Relaxed crystal structures

LuRhGe (Pnma), relaxed in r2SCAN:
{"group": "Pnma", "cell": {"a": 6.747, "b": 4.218, "c": 7.5}, "sites": [["Lu", "4c", 0.0071, 0.25, 0.6951], ["Rh", "4c", 0.1556, 0.25, 0.0649], ["Ge", "4c", 0.2847, 0.25, 0.3909]]}

LuIrGe (Pnma), relaxed in r2SCAN:
{"group": "Pnma", "cell": {"a": 6.697, "b": 4.215, "c": 7.554}, "sites": [["Lu", "4c", 0.0099, 0.25, 0.6908], ["Ir", "4c", 0.1612, 0.25, 0.0626], ["Ge", "4c", 0.2883, 0.25, 0.385]]}

LuPdGe (Pnma), relaxed in r2SCAN:
{"group": "Pnma", "cell": {"a": 6.838, "b": 4.306, "c": 7.544}, "sites": [["Lu", "4c", 0.0006, 0.25, 0.7065], ["Pd", "4c", 0.1925, 0.25, 0.0793], ["Ge", "4c", 0.2929, 0.25, 0.4061]]}

LuAuGe (Pnma), relaxed in r2SCAN:
{"group": "Pnma", "cell": {"a": 7.014, "b": 4.192, "c": 7.928}, "sites": [["Lu", "4c", 0.0248, 0.25, 0.6884], ["Au", "4c", 0.1561, 0.25, 0.0647], ["Ge", "4c", 0.2489, 0.25, 0.3827]]}
